Relaxed structures from a DFT study of N on O's site next to N on O's site in ZrO2 (P21/c); at a 3-fold site of O

They can include metastable forms, forms that only their symmetry keeps from distorting, and reference structures, such as a clean host or a free molecule. Many lattices were held, and may come from another functional. Learned potentials proposed many of the starting structures, and made any amorphous part.

A supercell with the defect (2 N, 46 O and 24 Zr atoms, charge +4), relaxed in r2SCAN:
72
Lattice="-6.0151 5.2249 5.2704 -6.0151 -5.2249 5.2704 3.43 0 10.5114" pbc="T T T"
O -3.431 0.913 3.441
Zr -1.773 -0.222 3.735
Zr -4.694 -2.826 4.167
Zr -4.659 2.369 4.192
O -2.961 -1.744 4.465
O -1.129 1.285 5.187
O -5.777 3.936 5.342
O -5.772 -1.302 5.406
O -0.64 -1.276 5.355
O -3.939 1.757 6.119
O -3.9 -3.577 6.153
Zr -2.242 -2.355 6.358
Zr -2.21 2.796 6.392
Zr -5.127 0.207 6.793
Zr 0.003 0.209 6.836
O -3.401 -0.855 7.089
O -6.747 1.31 7.773
O -1.559 1.347 7.832
O -6.396 -3.931 7.874
O -6.265 -1.328 8.02
O -1.075 -1.32 7.997
O -6.177 3.843 7.982
O 0.794 0.821 8.702
O -9.541 0.891 8.681
O -4.37 0.934 8.723
Zr 2.547 -0.22 8.937
Zr -7.862 -0.226 8.984
Zr -2.647 -0.214 9.008
Zr -5.731 2.307 9.357
Zr -5.638 -2.661 9.529
N -4.454 -4.885 9.57
O -3.78 -1.883 9.611
N -4.418 4.481 9.824
O -9.022 -1.663 9.854
O -7.13 1.255 10.387
O -1.974 1.259 10.453
O -1.479 -1.277 10.619
O -6.64 -1.245 10.628
O -4.725 1.859 11.191
O 0.402 1.69 11.329
O -4.835 -3.412 11.412
Zr -3.026 -2.426 11.617
Zr -2.971 2.741 11.756
Zr -11.161 0.118 11.929
Zr -5.799 0.276 11.958
Zr -0.8 0.174 12.056
O -4.126 -0.796 12.24
O 0.943 -0.879 12.339
O -4.232 4.328 12.291
O -9.41 -0.886 12.661
O -2.403 -3.9 13.007
O -7.45 1.368 12.977
O -2.363 1.321 13.085
O -6.863 -1.38 13.196
O -1.9 -1.363 13.282
O -1.885 3.858 13.255
O -5.215 0.862 13.917
Zr -8.143 -0.159 14.093
Zr -3.481 -0.24 14.276
Zr -6.353 -2.911 14.72
Zr -6.351 2.468 14.676
O -4.635 3.471 14.945
O -4.674 -1.743 14.997
O -7.938 1.258 15.625
O -2.825 -3.981 15.66
O -2.81 1.242 15.671
O -7.673 -1.332 15.795
O -5.649 1.724 16.575
Zr -3.9 -2.412 16.895
Zr -3.939 2.799 16.865
Zr -6.838 0.216 17.308
O -5.173 -0.948 17.616

A supercell with the defect (2 N, 46 O and 24 Zr atoms, charge +4), relaxed in HSE06:
72
Lattice="-6.0151 5.2249 5.2704 -6.0151 -5.2249 5.2704 3.43 0 10.5114" pbc="T T T"
O -3.414 0.932 3.421
Zr -1.773 -0.226 3.734
Zr -4.69 -2.824 4.165
Zr -4.65 2.37 4.192
O -2.973 -1.725 4.482
O -1.125 1.293 5.186
O -5.784 3.937 5.346
O -5.785 -1.3 5.41
O -0.65 -1.274 5.358
O -3.889 -3.587 6.129
O -3.926 1.743 6.099
Zr -2.244 -2.349 6.354
Zr -2.214 2.797 6.389
Zr -5.121 0.208 6.791
Zr 0.005 0.213 6.841
O -3.411 -0.872 7.108
O -6.736 1.308 7.764
O -1.55 1.348 7.83
O -6.369 -3.931 7.873
O -6.281 -1.326 8.025
O -1.084 -1.315 8.005
O -6.185 3.842 7.985
O 0.807 0.843 8.681
O -9.529 0.911 8.66
O -4.364 0.946 8.7
Zr 2.541 -0.221 8.932
Zr -7.868 -0.225 8.98
Zr -2.649 -0.212 9.007
Zr -5.732 2.298 9.349
Zr -5.647 -2.65 9.543
Zr -0.333 2.31 9.455
N -4.446 -4.9 9.565
O -3.801 -1.851 9.641
N -4.418 4.476 9.814
O -9.032 -1.645 9.87
O -7.117 1.254 10.378
O -1.958 1.258 10.453
O -1.49 -1.281 10.627
O -6.65 -1.244 10.633
O -4.709 1.848 11.168
O 0.42 1.668 11.309
O -4.827 -3.431 11.391
Zr -3.036 -2.42 11.617
Zr -2.968 2.74 11.763
Zr -11.157 0.125 11.917
Zr -5.789 0.286 11.958
Zr -0.792 0.172 12.06
O -4.142 -0.813 12.267
O -4.241 4.31 12.308
O 0.932 -0.901 12.362
O -9.403 -0.878 12.67
O -2.393 -3.9 12.998
O -7.44 1.369 12.97
O -2.349 1.32 13.08
O -6.863 -1.379 13.199
O -1.913 -1.36 13.29
O -1.896 3.86 13.258
O -5.198 0.891 13.894
Zr -8.124 -0.16 14.084
Zr -3.485 -0.237 14.277
Zr -6.35 2.472 14.682
O -4.69 -1.719 15.021
O -4.651 3.498 14.971
O -7.922 1.258 15.614
O -2.812 -3.979 15.652
O -2.796 1.247 15.663
O -7.691 -1.335 15.793
O -5.632 1.705 16.553
Zr -3.907 -2.404 16.893
Zr -3.939 2.801 16.86
Zr -6.834 0.223 17.308
O -5.188 -0.964 17.636

A supercell with the defect (2 N, 46 O and 24 Zr atoms, charge +4), relaxed in PBEsol:
72
Lattice="-6.0151 5.2249 5.2704 -6.0151 -5.2249 5.2704 3.43 0 10.5114" pbc="T T T"
O -3.426 0.915 3.435
Zr -1.772 -0.229 3.732
Zr -4.695 -2.835 4.166
Zr -4.658 2.361 4.192
O -2.964 -1.741 4.469
O -1.125 1.282 5.19
O -5.779 3.937 5.339
O -5.774 -1.3 5.405
O -0.641 -1.277 5.352
O -3.897 -3.579 6.138
O -3.932 1.753 6.113
Zr -2.243 -2.349 6.355
Zr -2.208 2.804 6.393
Zr -5.131 0.216 6.795
Zr 0.002 0.214 6.837
O -3.409 -0.862 7.096
O -6.747 1.312 7.771
O -1.555 1.348 7.83
O -6.393 -3.929 7.874
O -6.266 -1.329 8.022
O -1.078 -1.321 7.996
O -6.181 3.844 7.978
O 0.804 0.831 8.692
O -9.532 0.894 8.675
O -4.366 0.94 8.713
Zr 2.55 -0.227 8.934
Zr -7.857 -0.234 8.985
Zr -2.646 -0.217 9.004
Zr -5.731 2.305 9.357
Zr -5.638 -2.669 9.537
Zr -0.339 2.31 9.45
N -4.451 -4.877 9.571
O -3.789 -1.865 9.628
N -4.433 4.474 9.82
O -9.021 -1.668 9.852
O -7.125 1.251 10.388
O -1.968 1.261 10.452
O -1.481 -1.274 10.618
O -6.642 -1.249 10.632
O -4.716 1.85 11.183
O 0.41 1.685 11.323
O -4.824 -3.422 11.405
Zr -3.02 -2.416 11.618
Zr -2.967 2.746 11.754
Zr -11.167 0.125 11.927
Zr -5.801 0.284 11.963
Zr -0.8 0.182 12.055
O 0.936 -0.886 12.346
O -4.14 -0.811 12.259
O -4.237 4.32 12.294
O -9.412 -0.878 12.653
O -2.397 -3.899 13.007
O -7.449 1.368 12.979
O -2.359 1.32 13.083
O -6.87 -1.382 13.2
O -1.901 -1.364 13.282
O -1.886 3.856 13.256
O -5.205 0.873 13.91
Zr -8.151 -0.162 14.096
Zr -3.477 -0.247 14.275
Zr -6.353 2.461 14.676
O -4.683 -1.732 15.008
O -4.643 3.481 14.953
O -7.934 1.26 15.625
O -2.825 -3.981 15.657
O -2.806 1.244 15.67
O -7.676 -1.329 15.799
O -5.644 1.72 16.568
Zr -3.898 -2.4 16.895
Zr -3.937 2.807 16.863
Zr -6.836 0.223 17.308
O -5.176 -0.951 17.623

A supercell with the defect (2 N, 46 O and 24 Zr atoms, charge +4), relaxed in RPBE:
72
Lattice="-6.0151 5.2249 5.2704 -6.0151 -5.2249 5.2704 3.43 0 10.5114" pbc="T T T"
O -3.45 0.885 3.466
Zr -1.773 -0.223 3.733
Zr -4.698 -2.831 4.166
Zr -4.665 2.364 4.192
O -2.948 -1.77 4.437
O -1.137 1.279 5.189
O -5.766 3.942 5.337
O -5.76 -1.3 5.402
O -0.634 -1.274 5.355
O -3.957 1.78 6.141
O -3.911 -3.565 6.174
Zr -2.246 -2.354 6.357
Zr -2.21 2.796 6.39
Zr -5.133 0.21 6.794
Zr -0.001 0.207 6.839
O -3.392 -0.833 7.065
O -6.761 1.314 7.776
O -1.572 1.347 7.835
O -6.41 -3.927 7.878
O -6.252 -1.33 8.016
O -1.069 -1.325 7.994
O -6.167 3.842 7.979
O 0.774 0.788 8.736
O -9.559 0.863 8.706
O -4.378 0.923 8.746
Zr 2.55 -0.223 8.941
Zr -7.859 -0.228 8.982
Zr -2.649 -0.218 9.009
Zr -5.734 2.31 9.361
Zr -5.633 -2.664 9.53
Zr -0.341 2.311 9.451
N -4.448 -4.866 9.573
O -3.765 -1.911 9.583
O -9.003 -1.694 9.824
N -4.408 4.485 9.822
O -7.141 1.253 10.39
O -1.992 1.259 10.453
O -1.47 -1.273 10.613
O -6.631 -1.239 10.625
O -4.736 1.875 11.211
O -4.848 -3.392 11.44
O 0.377 1.723 11.361
Zr -3.023 -2.427 11.616
Zr -2.97 2.747 11.755
Zr -11.166 0.123 11.936
Zr -5.798 0.277 11.957
Zr -0.806 0.176 12.055
O -4.112 -0.778 12.215
O 0.964 -0.844 12.306
O -4.224 4.344 12.279
O -9.408 -0.883 12.65
O -2.417 -3.898 13.013
O -7.459 1.373 12.975
O -2.378 1.323 13.091
O -6.857 -1.391 13.189
O -1.89 -1.368 13.275
O -1.871 3.856 13.251
O -5.24 0.827 13.946
Zr -8.14 -0.164 14.088
Zr -3.482 -0.247 14.277
Zr -6.355 2.464 14.676
O -4.613 3.432 14.914
O -4.655 -1.775 14.97
O -7.951 1.253 15.63
O -2.841 -3.982 15.667
O -2.825 1.237 15.676
O -7.662 -1.332 15.794
O -5.671 1.756 16.605
Zr -3.897 -2.413 16.897
Zr -3.938 2.802 16.864
Zr -6.841 0.215 17.305
O -5.154 -0.92 17.584
